Relaxed structures from a DFT study of Co(acac)2 adsorbed on Co/Si-terminated CoSi(100) precovered with 15.4 Si per nm²

They can include metastable forms and reference structures, such as a clean host or a free molecule. Learned potentials proposed many of the starting structures, and made any amorphous part.

A slab (C10Co65H14O4Si88), relaxed in rev-vdW-DF2 with the first 64 atoms held:
181
Lattice="12.4992 0 0 0 12.4992 0 0 0 30" pbc="T T F"
Co 0 2.219 6
Co 6.25 2.219 6
Co 3.125 5.344 6
Co 9.374 5.344 6
Co 0 8.469 6
Co 6.25 8.469 6
Co 3.125 11.594 6
Co 9.374 11.594 6
Si 0.983 0 6.055
Si 7.232 0 6.055
Si 4.107 3.125 6.055
Si 10.357 3.125 6.055
Si 0.983 6.25 6.055
Si 7.232 6.25 6.055
Si 4.107 9.374 6.055
Si 10.357 9.374 6.055
Si 4.687 0.58 6.874
Si 10.937 0.58 6.874
Co 2.468 1.562 6.929
Co 8.718 1.562 6.929
Si 1.562 3.704 6.874
Si 7.812 3.704 6.874
Co 5.593 4.687 6.929
Co 11.842 4.687 6.929
Si 4.687 6.829 6.874
Si 10.937 6.829 6.874
Co 2.468 7.812 6.929
Co 8.718 7.812 6.929
Si 1.562 9.954 6.874
Si 7.812 9.954 6.874
Co 5.593 10.937 6.929
Co 11.842 10.937 6.929
Co 4.687 2.468 8.21
Co 10.937 2.468 8.21
Co 1.562 5.593 8.21
Co 7.812 5.593 8.21
Co 4.687 8.718 8.21
Co 10.937 8.718 8.21
Co 1.562 11.842 8.21
Co 7.812 11.842 8.21
Si 0.58 1.562 8.264
Si 6.829 1.562 8.264
Si 3.704 4.687 8.264
Si 9.954 4.687 8.264
Si 0.58 7.812 8.264
Si 6.829 7.812 8.264
Si 3.704 10.937 8.264
Si 9.954 10.937 8.264
Co 5.344 0 9.139
Co 11.594 0 9.139
Si 3.125 0.983 9.084
Si 9.374 0.983 9.084
Co 2.219 3.125 9.139
Co 8.469 3.125 9.139
Si 0 4.107 9.084
Si 6.25 4.107 9.084
Co 5.344 6.25 9.139
Co 11.594 6.25 9.139
Si 3.125 7.232 9.084
Si 9.374 7.232 9.084
Co 2.219 9.374 9.139
Co 8.469 9.374 9.139
Si 0 10.357 9.084
Si 6.25 10.357 9.084
Co -0.001 2.204 10.427
Co 6.247 2.205 10.43
Co 3.125 5.329 10.424
Co 9.379 5.343 10.436
Co 6.254 8.474 10.428
Co 12.496 8.458 10.424
Co 3.123 11.59 10.427
Co 9.373 11.583 10.449
Si 4.118 3.126 10.488
Si 10.36 3.123 10.486
Si 0.978 6.238 10.461
Si 7.238 6.263 10.476
Si 4.12 9.39 10.485
Si 10.355 9.378 10.502
Si 0.978 12.496 10.481
Si 7.233 12.49 10.498
Si 4.691 0.58 11.302
Si 10.947 0.56 11.304
Co 2.491 1.561 11.315
Co 8.734 1.551 11.317
Si 1.563 3.693 11.282
Si 7.816 3.712 11.274
Co 5.608 4.697 11.325
Si 4.707 6.831 11.288
Si 10.943 6.822 11.298
Co 2.487 7.804 11.27
Co 8.723 7.814 11.339
Si 1.56 9.96 11.273
Si 7.811 9.967 11.313
Co 11.829 4.686 11.372
Co 11.832 10.935 11.401
Co 5.611 10.955 11.368
Co 1.561 5.563 12.64
Si 0.613 1.523 12.724
Co 10.989 2.408 12.675
Co 4.729 2.451 12.697
Si 3.725 4.638 12.743
Co 7.833 5.635 12.668
Si 0.625 7.756 12.695
Co 4.702 8.73 12.652
Co 10.994 8.661 12.688
Si 3.706 10.91 12.741
Co 1.556 11.84 12.675
Si 6.83 1.516 12.751
Si 9.961 4.658 12.79
Si 6.799 7.817 12.776
Si 9.96 10.896 12.825
Co 7.795 11.849 12.75
Si 3.138 7.126 13.328
Si 3.112 0.927 13.427
Si 9.386 0.933 13.43
Co 8.451 3.054 13.444
Si 6.309 4.099 13.42
Co 2.26 9.262 13.436
Co 2.197 3.071 13.536
Si 0.028 3.994 13.462
Si 9.418 7.166 13.462
Co 8.452 9.286 13.513
Si 0.079 10.226 13.493
Co 5.26 6.187 13.585
Si 6.256 10.265 13.559
Co 5.201 12.414 13.639
Co 11.594 6.172 13.684
Co 11.55 12.437 13.732
Si 7.499 6.22 14.946
Si 1.581 5.508 15.01
Si 11.69 8.394 15.031
Si 11.524 2.224 15.066
Si 5.393 2.722 15.122
Si 1.341 11.785 15.073
Si 3.589 8.714 15.236
Si 7.951 12.339 15.165
Si 7.655 2.141 15.485
Si 9.552 3.437 15.453
Si 10.134 5.719 15.485
Si 3.802 6.362 15.545
Si 7.497 8.495 15.484
Si 9.642 9.395 15.537
Si 10.237 11.66 15.522
Si 3.147 2.259 15.558
Si 1.293 9.497 15.627
Si 3.628 12.459 15.628
Si 5.801 11.576 15.74
Si 1.105 3.322 15.754
Si 5.697 5.024 15.828
Si 12.257 6.481 16.236
Si 12.106 0.338 16.342
Si 5.531 9.402 16.45
H 9.179 6.865 18.227
H 7.526 0.598 18.306
H 1.745 11.496 18.299
H 3.745 5.225 18.595
H 2.007 5.692 18.564
Co 5.485 9.196 18.674
O 4.652 7.533 18.766
O 7.061 8.204 18.792
O 3.913 10.181 18.831
C 3.389 7.324 18.893
H 10.335 8.077 18.863
C 2.417 8.332 18.945
C 8.251 8.677 18.89
C 2.725 9.698 18.935
C 8.566 10.045 18.931
O 6.327 10.852 18.89
C 2.983 5.88 19.036
C 9.336 7.641 18.991
H 1.371 8.035 19.024
H 0.64 10.287 19.029
H 9.615 10.332 18.997
C 7.597 11.056 18.959
C 7.999 -0.001 19.1
H 9.088 0.13 19.051
C 1.642 10.731 19.085
H 9.282 7.148 19.974
H 7.629 0.392 20.061
H 2.892 5.629 20.105
H 1.758 11.245 20.053

A slab (C10Co65H14O4Si88), relaxed in rev-vdW-DF2 with the first 64 atoms held:
181
Lattice="12.4992 0 0 0 12.4992 0 0 0 30" pbc="T T F"
Co 0 2.219 6
Co 6.25 2.219 6
Co 3.125 5.344 6
Co 9.374 5.344 6
Co 0 8.469 6
Co 6.25 8.469 6
Co 3.125 11.594 6
Co 9.374 11.594 6
Si 0.983 0 6.055
Si 7.232 0 6.055
Si 4.107 3.125 6.055
Si 10.357 3.125 6.055
Si 0.983 6.25 6.055
Si 7.232 6.25 6.055
Si 4.107 9.374 6.055
Si 10.357 9.374 6.055
Si 4.687 0.58 6.874
Si 10.937 0.58 6.874
Co 2.468 1.562 6.929
Co 8.718 1.562 6.929
Si 1.562 3.704 6.874
Si 7.812 3.704 6.874
Co 5.593 4.687 6.929
Co 11.842 4.687 6.929
Si 4.687 6.829 6.874
Si 10.937 6.829 6.874
Co 2.468 7.812 6.929
Co 8.718 7.812 6.929
Si 1.562 9.954 6.874
Si 7.812 9.954 6.874
Co 5.593 10.937 6.929
Co 11.842 10.937 6.929
Co 4.687 2.468 8.21
Co 10.937 2.468 8.21
Co 1.562 5.593 8.21
Co 7.812 5.593 8.21
Co 4.687 8.718 8.21
Co 10.937 8.718 8.21
Co 1.562 11.842 8.21
Co 7.812 11.842 8.21
Si 0.58 1.562 8.264
Si 6.829 1.562 8.264
Si 3.704 4.687 8.264
Si 9.954 4.687 8.264
Si 0.58 7.812 8.264
Si 6.829 7.812 8.264
Si 3.704 10.937 8.264
Si 9.954 10.937 8.264
Co 5.344 0 9.139
Co 11.594 0 9.139
Si 3.125 0.983 9.084
Si 9.374 0.983 9.084
Co 2.219 3.125 9.139
Co 8.469 3.125 9.139
Si 0 4.107 9.084
Si 6.25 4.107 9.084
Co 5.344 6.25 9.139
Co 11.594 6.25 9.139
Si 3.125 7.232 9.084
Si 9.374 7.232 9.084
Co 2.219 9.374 9.139
Co 8.469 9.374 9.139
Si 0 10.357 9.084
Si 6.25 10.357 9.084
Co 0 2.213 10.427
Co 6.253 2.203 10.423
Co 3.114 5.332 10.422
Co 9.378 5.344 10.448
Co -0.001 8.454 10.428
Co 6.256 8.479 10.404
Co 3.127 11.587 10.429
Co 9.374 11.589 10.443
Si 7.233 -0.001 10.494
Si 4.113 3.126 10.484
Si 10.36 3.129 10.496
Si 0.98 6.239 10.494
Si 7.234 6.247 10.484
Si 4.111 9.392 10.477
Si 10.359 9.375 10.498
Si 0.979 12.491 10.475
Si 4.702 0.569 11.3
Si 10.95 0.568 11.303
Co 2.487 1.555 11.29
Co 8.731 1.551 11.329
Si 1.567 3.722 11.285
Si 7.819 3.701 11.286
Co 5.606 4.669 11.319
Si 4.684 6.827 11.255
Si 10.948 6.825 11.315
Co 2.481 7.794 11.317
Co 8.726 7.814 11.333
Si 1.566 9.945 11.281
Si 7.808 9.975 11.289
Co 11.836 4.696 11.386
Co 11.827 10.934 11.385
Co 5.597 10.961 11.361
Co 4.708 2.432 12.643
Co 4.703 8.723 12.587
Si 0.622 1.521 12.717
Co 11 2.418 12.686
Co 1.595 5.607 12.731
Co 7.816 5.6 12.682
Si 0.624 7.764 12.735
Si 6.807 7.824 12.702
Co 10.99 8.668 12.704
Co 1.577 11.829 12.65
Co 7.791 11.856 12.715
Si 6.809 1.517 12.78
Si 3.732 4.669 12.776
Si 9.958 4.664 12.811
Si 3.724 10.885 12.793
Si 9.957 10.914 12.814
Si 3.141 0.908 13.371
Si 9.418 0.925 13.439
Co 5.348 6.208 13.417
Si 3.225 7.132 13.448
Co 2.218 3.048 13.459
Co 8.473 3.027 13.461
Si 0.055 4.005 13.46
Si 6.284 4.011 13.455
Si 9.389 7.177 13.459
Co 2.235 9.274 13.479
Co 8.442 9.307 13.48
Si 0.062 10.247 13.465
Si 6.266 10.233 13.506
Co 11.58 6.19 13.733
Co 11.586 12.44 13.726
Co 5.275 12.329 13.752
Si 7.299 6.343 14.936
Si 7.578 0.008 15.007
Si 11.549 2.347 15.1
Si 1.3 5.677 15.119
Si 11.574 8.559 15.095
Si 1.274 11.883 15.054
Si 3.24 2.326 15.412
Si 3.365 8.685 15.379
Si 7.569 2.289 15.515
Si 5.396 3.197 15.548
Si 9.531 3.489 15.474
Si 9.957 5.795 15.483
Si 7.464 8.629 15.455
Si 9.547 9.67 15.485
Si 10.07 11.964 15.48
Si 3.587 0.016 15.582
Si 1.185 3.397 15.648
Si 5.214 5.483 15.601
Si 1.2 9.616 15.646
Si 5.403 9.522 16.227
Si 12.046 0.431 16.347
Si 3.227 6.53 16.348
Si 11.976 6.629 16.316
Si 5.708 11.834 16.259
C 5.292 9.03 18.332
H 4.173 2.233 18.377
H 7.689 6.609 18.41
H 7.907 8.395 18.375
H 3.93 11.385 18.399
Co 3.293 6.48 18.649
C 5.861 7.708 18.582
H 5.959 9.842 18.648
O 3.627 4.666 18.749
O 5.17 6.657 18.655
C 3.899 9.254 18.733
H 2.537 1.6 18.769
C 7.336 7.567 18.816
O 3.047 8.333 18.841
C 2.749 3.744 18.942
C 3.298 2.346 19.033
H 2.36 10.715 18.99
C 1.383 3.98 19.133
O 1.506 6.356 19.07
C 3.453 10.645 19.062
H 0.723 3.124 19.275
H 11.271 4.651 19.29
C 0.843 5.266 19.252
H 11.538 6.425 19.366
C 11.913 5.447 19.691
H 7.515 7.561 19.905
H 3.631 2.156 20.068
H 3.76 10.888 20.095
H 11.864 5.402 20.792

A slab (C10Co65H14O4Si88), relaxed in rev-vdW-DF2 with the first 64 atoms held:
181
Lattice="12.4992 0 0 0 12.4992 0 0 0 30" pbc="T T F"
Co 0 2.219 6
Co 6.25 2.219 6
Co 3.125 5.344 6
Co 9.374 5.344 6
Co 0 8.469 6
Co 6.25 8.469 6
Co 3.125 11.594 6
Co 9.374 11.594 6
Si 0.983 0 6.055
Si 7.232 0 6.055
Si 4.107 3.125 6.055
Si 10.357 3.125 6.055
Si 0.983 6.25 6.055
Si 7.232 6.25 6.055
Si 4.107 9.374 6.055
Si 10.357 9.374 6.055
Si 4.687 0.58 6.874
Si 10.937 0.58 6.874
Co 2.468 1.562 6.929
Co 8.718 1.562 6.929
Si 1.562 3.704 6.874
Si 7.812 3.704 6.874
Co 5.593 4.687 6.929
Co 11.842 4.687 6.929
Si 4.687 6.829 6.874
Si 10.937 6.829 6.874
Co 2.468 7.812 6.929
Co 8.718 7.812 6.929
Si 1.562 9.954 6.874
Si 7.812 9.954 6.874
Co 5.593 10.937 6.929
Co 11.842 10.937 6.929
Co 4.687 2.468 8.21
Co 10.937 2.468 8.21
Co 1.562 5.593 8.21
Co 7.812 5.593 8.21
Co 4.687 8.718 8.21
Co 10.937 8.718 8.21
Co 1.562 11.842 8.21
Co 7.812 11.842 8.21
Si 0.58 1.562 8.264
Si 6.829 1.562 8.264
Si 3.704 4.687 8.264
Si 9.954 4.687 8.264
Si 0.58 7.812 8.264
Si 6.829 7.812 8.264
Si 3.704 10.937 8.264
Si 9.954 10.937 8.264
Co 5.344 0 9.139
Co 11.594 0 9.139
Si 3.125 0.983 9.084
Si 9.374 0.983 9.084
Co 2.219 3.125 9.139
Co 8.469 3.125 9.139
Si 0 4.107 9.084
Si 6.25 4.107 9.084
Co 5.344 6.25 9.139
Co 11.594 6.25 9.139
Si 3.125 7.232 9.084
Si 9.374 7.232 9.084
Co 2.219 9.374 9.139
Co 8.469 9.374 9.139
Si 0 10.357 9.084
Si 6.25 10.357 9.084
Co -0.001 2.205 10.427
Co 6.247 2.205 10.429
Co 3.125 5.329 10.425
Co 9.379 5.343 10.436
Co 6.254 8.474 10.428
Co 12.496 8.458 10.424
Co 3.123 11.59 10.427
Co 9.373 11.583 10.449
Si 4.118 3.127 10.488
Si 10.36 3.123 10.486
Si 0.978 6.238 10.461
Si 7.238 6.263 10.476
Si 4.12 9.39 10.485
Si 10.355 9.378 10.501
Si 0.979 12.497 10.481
Si 7.233 12.49 10.498
Si 4.691 0.581 11.302
Si 10.947 0.56 11.303
Co 2.491 1.562 11.314
Co 8.734 1.551 11.316
Si 1.563 3.694 11.282
Si 7.816 3.712 11.274
Co 5.608 4.697 11.325
Si 4.706 6.832 11.289
Si 10.942 6.823 11.297
Co 2.487 7.804 11.27
Co 8.723 7.814 11.338
Si 1.56 9.96 11.273
Si 7.811 9.968 11.313
Co 11.828 4.687 11.371
Co 11.832 10.935 11.401
Co 5.611 10.954 11.368
Co 1.56 5.564 12.641
Si 0.613 1.524 12.724
Co 10.989 2.409 12.675
Co 4.729 2.451 12.697
Si 3.725 4.638 12.743
Co 7.832 5.636 12.669
Si 0.624 7.757 12.695
Co 4.701 8.73 12.655
Co 10.994 8.662 12.689
Si 3.707 10.911 12.74
Co 1.557 11.841 12.675
Co 7.796 11.849 12.749
Si 6.831 1.516 12.75
Si 9.96 4.658 12.789
Si 6.799 7.817 12.776
Si 9.96 10.896 12.825
Si 3.137 7.124 13.328
Si 3.112 0.928 13.426
Si 9.387 0.934 13.428
Co 8.451 3.054 13.444
Si 6.308 4.099 13.421
Co 2.26 9.263 13.435
Co 2.197 3.072 13.536
Si 0.028 3.995 13.462
Si 9.418 7.168 13.46
Co 8.451 9.287 13.513
Si 0.08 10.228 13.493
Co 5.259 6.187 13.586
Si 6.256 10.265 13.56
Co 5.201 12.415 13.638
Co 11.591 6.173 13.683
Co 11.55 12.439 13.731
Si 7.504 6.218 14.95
Si 1.579 5.513 15.012
Si 11.691 8.401 15.032
Si 11.526 2.224 15.065
Si 5.391 2.721 15.122
Si 1.342 11.788 15.073
Si 3.598 8.717 15.227
Si 7.953 12.339 15.162
Si 7.654 2.141 15.484
Si 9.552 3.434 15.453
Si 10.129 5.715 15.481
Si 3.803 6.365 15.548
Si 7.498 8.495 15.484
Si 9.641 9.397 15.537
Si 10.239 11.662 15.522
Si 3.144 2.26 15.559
Si 1.298 9.499 15.627
Si 3.631 12.461 15.626
Si 5.804 11.579 15.741
Si 1.104 3.327 15.754
Si 5.696 5.025 15.827
Si 12.249 6.484 16.231
Si 12.107 0.34 16.343
Si 5.534 9.405 16.451
H 9.103 6.756 18.214
H 7.684 0.526 18.3
H 1.862 11.679 18.317
H 3.568 5.32 18.572
H 1.851 5.858 18.618
Co 5.483 9.212 18.675
O 4.584 7.585 18.772
O 7.018 8.158 18.797
O 3.952 10.261 18.829
C 3.313 7.428 18.902
H 10.286 7.906 18.915
C 8.225 8.583 18.904
C 2.745 9.827 18.936
C 8.594 9.937 18.946
O 6.391 10.834 18.886
C 2.852 6.001 19.049
C 9.268 7.505 19.004
H 1.326 8.221 19.034
C 2.383 8.474 18.953
H 9.654 10.182 19.018
H 0.686 10.503 18.989
C 7.667 10.987 18.964
H 9.219 -0.001 19.062
C 1.705 10.903 19.081
C 8.126 12.413 19.102
H 9.168 6.987 19.971
H 7.763 0.326 20.056
H 2.8 5.742 20.119
H 1.814 11.39 20.063

A slab (C10Co65H14O4Si88), relaxed in rev-vdW-DF2 with the first 64 atoms held:
181
Lattice="12.4992 0 0 0 12.4992 0 0 0 30" pbc="T T F"
Co 0 2.219 6
Co 6.25 2.219 6
Co 3.125 5.344 6
Co 9.374 5.344 6
Co 0 8.469 6
Co 6.25 8.469 6
Co 3.125 11.594 6
Co 9.374 11.594 6
Si 0.983 0 6.055
Si 7.232 0 6.055
Si 4.107 3.125 6.055
Si 10.357 3.125 6.055
Si 0.983 6.25 6.055
Si 7.232 6.25 6.055
Si 4.107 9.374 6.055
Si 10.357 9.374 6.055
Si 4.687 0.58 6.874
Si 10.937 0.58 6.874
Co 2.468 1.562 6.929
Co 8.718 1.562 6.929
Si 1.562 3.704 6.874
Si 7.812 3.704 6.874
Co 5.593 4.687 6.929
Co 11.842 4.687 6.929
Si 4.687 6.829 6.874
Si 10.937 6.829 6.874
Co 2.468 7.812 6.929
Co 8.718 7.812 6.929
Si 1.562 9.954 6.874
Si 7.812 9.954 6.874
Co 5.593 10.937 6.929
Co 11.842 10.937 6.929
Co 4.687 2.468 8.21
Co 10.937 2.468 8.21
Co 1.562 5.593 8.21
Co 7.812 5.593 8.21
Co 4.687 8.718 8.21
Co 10.937 8.718 8.21
Co 1.562 11.842 8.21
Co 7.812 11.842 8.21
Si 0.58 1.562 8.264
Si 6.829 1.562 8.264
Si 3.704 4.687 8.264
Si 9.954 4.687 8.264
Si 0.58 7.812 8.264
Si 6.829 7.812 8.264
Si 3.704 10.937 8.264
Si 9.954 10.937 8.264
Co 5.344 0 9.139
Co 11.594 0 9.139
Si 3.125 0.983 9.084
Si 9.374 0.983 9.084
Co 2.219 3.125 9.139
Co 8.469 3.125 9.139
Si 0 4.107 9.084
Si 6.25 4.107 9.084
Co 5.344 6.25 9.139
Co 11.594 6.25 9.139
Si 3.125 7.232 9.084
Si 9.374 7.232 9.084
Co 2.219 9.374 9.139
Co 8.469 9.374 9.139
Si 0 10.357 9.084
Si 6.25 10.357 9.084
Co 6.262 2.216 10.43
Co 12.496 2.207 10.424
Co 3.127 5.346 10.428
Co 9.383 5.324 10.429
Co -0.001 8.461 10.43
Co 6.254 8.46 10.428
Co 3.129 11.585 10.429
Co 9.377 11.588 10.44
Si 7.242 0.006 10.483
Si 4.122 3.145 10.479
Si 10.355 3.124 10.49
Si 7.237 6.241 10.48
Si 0.981 6.257 10.473
Si 4.121 9.384 10.485
Si 10.356 9.369 10.486
Si 0.984 12.493 10.459
Si 4.709 0.581 11.295
Si 10.942 0.566 11.297
Co 2.49 1.567 11.287
Si 1.562 3.717 11.27
Si 7.819 3.688 11.313
Si 4.696 6.84 11.295
Si 10.933 6.803 11.302
Co 2.494 7.825 11.322
Co 8.731 7.8 11.321
Si 1.564 9.951 11.288
Si 7.822 9.95 11.292
Co 5.614 10.948 11.334
Co 8.727 1.562 11.359
Co 5.599 4.703 11.355
Co 11.828 4.691 11.369
Co 11.83 10.931 11.37
Co 4.711 2.492 12.623
Co 7.801 5.563 12.62
Co 1.57 11.826 12.641
Si 0.619 1.509 12.682
Co 10.989 2.425 12.669
Co 1.57 5.601 12.657
Si 0.612 7.786 12.712
Co 10.959 8.627 12.666
Co 4.74 8.724 12.678
Co 7.838 11.869 12.684
Si 6.807 1.565 12.755
Si 9.928 4.637 12.808
Si 3.719 4.665 12.763
Si 6.845 7.739 12.756
Si 3.733 10.901 12.751
Si 9.951 10.881 12.795
Si 3.152 0.925 13.358
Si 0.042 4.002 13.438
Si 3.133 7.203 13.427
Si 6.314 10.339 13.437
Si 9.425 0.904 13.48
Co 2.192 3.046 13.466
Si 6.282 4.059 13.544
Si 9.327 7.11 13.474
Co 8.464 9.254 13.488
Si 12.494 10.241 13.467
Co 8.477 2.998 13.645
Co 5.255 6.235 13.591
Co 2.178 9.365 13.579
Co 5.273 12.437 13.605
Co 11.59 12.419 13.627
Co 11.561 6.183 13.679
Si 11.723 2.084 14.98
Si 1.499 5.517 15
Si 11.471 8.5 15.001
Si 1.731 11.579 14.958
Si 7.466 12.455 14.959
Si 5.379 8.875 15.076
Si 7.307 2.249 15.459
Si 3.106 2.259 15.465
Si 10.377 5.439 15.483
Si 7.665 8.424 15.528
Si 9.541 9.728 15.526
Si 10.196 11.973 15.454
Si 3.843 12.492 15.542
Si 9.793 3.185 15.574
Si 6.058 5.406 15.645
Si 3.756 6.154 15.556
Si 3.128 8.43 15.593
Si 5.209 3.122 15.667
Si 1.097 3.333 15.745
Si 1.068 9.483 15.82
Si 5.742 11.167 15.863
Si 12.374 0.124 16.119
Si 8.224 6.25 16.166
Si 12.275 6.64 16.229
O 7.598 3.02 17.02
C 9.023 2.991 17.411
H 8.896 0.81 17.477
Co 5.938 4.058 17.542
O 8.262 6.08 17.858
O 4.33 4.808 18.016
C 9.271 1.643 18.09
H 10.346 1.479 18.256
C 9.504 4.061 18.335
C 9.199 5.362 18.544
H 1.756 4.886 18.625
H 2.477 6.489 18.824
H 10.295 3.692 18.994
H 8.745 1.627 19.059
H 10.375 7.043 19.147
C 3.816 4.854 19.2
O 6.402 3.548 19.283
C 2.448 5.474 19.251
C 9.855 6.185 19.608
H 10.577 5.601 20.192
C 5.709 3.768 20.344
H 2.056 5.522 20.274
H 9.092 6.599 20.287
C 4.449 4.379 20.354
H 3.935 4.493 21.307
H 6.538 2.224 21.572
C 6.351 3.307 21.625
H 7.33 3.797 21.737
H 5.731 3.525 22.502

A slab (Co64Si88), relaxed in rev-vdW-DF2 with the first 64 atoms held:
152
Lattice="12.4992 0 0 0 12.4992 0 0 0 30" pbc="T T F"
Co 0 2.219 6
Co 6.25 2.219 6
Co 3.125 5.344 6
Co 9.374 5.344 6
Co 0 8.469 6
Co 6.25 8.469 6
Co 3.125 11.594 6
Co 9.374 11.594 6
Si 0.983 0 6.055
Si 7.232 0 6.055
Si 4.107 3.125 6.055
Si 10.357 3.125 6.055
Si 0.983 6.25 6.055
Si 7.232 6.25 6.055
Si 4.107 9.374 6.055
Si 10.357 9.374 6.055
Si 4.687 0.58 6.874
Si 10.937 0.58 6.874
Co 2.468 1.562 6.929
Co 8.718 1.562 6.929
Si 1.562 3.704 6.874
Si 7.812 3.704 6.874
Co 5.593 4.687 6.929
Co 11.842 4.687 6.929
Si 4.687 6.829 6.874
Si 10.937 6.829 6.874
Co 2.468 7.812 6.929
Co 8.718 7.812 6.929
Si 1.562 9.954 6.874
Si 7.812 9.954 6.874
Co 5.593 10.937 6.929
Co 11.842 10.937 6.929
Co 4.687 2.468 8.21
Co 10.937 2.468 8.21
Co 1.562 5.593 8.21
Co 7.812 5.593 8.21
Co 4.687 8.718 8.21
Co 10.937 8.718 8.21
Co 1.562 11.842 8.21
Co 7.812 11.842 8.21
Si 0.58 1.562 8.264
Si 6.829 1.562 8.264
Si 3.704 4.687 8.264
Si 9.954 4.687 8.264
Si 0.58 7.812 8.264
Si 6.829 7.812 8.264
Si 3.704 10.937 8.264
Si 9.954 10.937 8.264
Co 5.344 0 9.139
Co 11.594 0 9.139
Si 3.125 0.983 9.084
Si 9.374 0.983 9.084
Co 2.219 3.125 9.139
Co 8.469 3.125 9.139
Si 0 4.107 9.084
Si 6.25 4.107 9.084
Co 5.344 6.25 9.139
Co 11.594 6.25 9.139
Si 3.125 7.232 9.084
Si 9.374 7.232 9.084
Co 2.219 9.374 9.139
Co 8.469 9.374 9.139
Si 0 10.357 9.084
Si 6.25 10.357 9.084
Co 6.247 2.21 10.432
Co 12.497 2.204 10.427
Co 3.122 5.325 10.423
Co 9.376 5.342 10.438
Co 6.251 8.472 10.424
Co 12.497 8.46 10.423
Co 3.124 11.589 10.428
Co 9.376 11.585 10.446
Si 4.118 3.123 10.495
Si 10.359 3.124 10.49
Si 0.976 6.237 10.463
Si 7.238 6.258 10.477
Si 4.116 9.388 10.475
Si 10.359 9.38 10.498
Si 0.978 12.493 10.481
Si 7.233 12.495 10.497
Si 4.697 0.58 11.303
Si 10.948 0.563 11.308
Co 2.496 1.554 11.311
Co 8.731 1.554 11.319
Si 1.563 3.69 11.281
Si 7.818 3.714 11.281
Co 5.604 4.696 11.335
Si 4.7 6.827 11.283
Si 10.94 6.822 11.3
Co 2.486 7.8 11.271
Co 8.726 7.816 11.331
Si 1.561 9.952 11.281
Si 7.812 9.972 11.302
Co 11.823 4.689 11.376
Co 5.608 10.95 11.359
Co 11.836 10.931 11.412
Co 1.549 5.562 12.642
Si 0.613 1.521 12.722
Co 4.729 2.435 12.713
Co 10.991 2.422 12.683
Co 7.823 5.645 12.681
Si 0.62 7.768 12.7
Si 6.804 7.813 12.744
Co 4.705 8.723 12.65
Co 10.992 8.662 12.683
Si 3.705 10.915 12.728
Co 1.556 11.829 12.674
Co 7.788 11.856 12.739
Si 6.832 1.517 12.768
Si 3.719 4.636 12.751
Si 9.957 4.668 12.802
Si 9.954 10.892 12.816
Si 3.116 7.099 13.328
Si 3.117 0.901 13.428
Si 9.396 0.927 13.428
Si 6.311 4.097 13.426
Co 2.279 9.256 13.445
Co 2.205 3.047 13.51
Co 8.459 3.048 13.451
Si 0.039 4.001 13.469
Si 9.415 7.184 13.464
Co 8.441 9.294 13.503
Si 0.08 10.239 13.541
Si 6.269 10.232 13.536
Co 5.25 6.211 13.58
Co 11.585 6.186 13.697
Co 5.225 12.367 13.658
Co 11.544 12.444 13.686
Si 1.498 5.62 15.037
Si 7.483 6.325 14.968
Si 11.644 8.477 15.04
Si 3.958 8.783 14.982
Si 11.54 2.276 15.08
Si 1.393 11.768 15.083
Si 7.854 12.373 15.134
Si 5.397 2.851 15.216
Si 7.629 2.168 15.494
Si 3.166 2.283 15.52
Si 9.539 3.452 15.465
Si 10.095 5.747 15.493
Si 7.426 8.621 15.528
Si 9.593 9.468 15.547
Si 10.2 11.736 15.477
Si 3.762 6.476 15.604
Si 1.37 9.451 15.614
Si 3.666 12.486 15.64
Si 1.141 3.389 15.716
Si 5.651 5.137 15.804
Si 5.776 11.433 15.765
Si 12.119 0.341 16.276
Si 12.182 6.579 16.264
Si 5.487 9.339 16.777
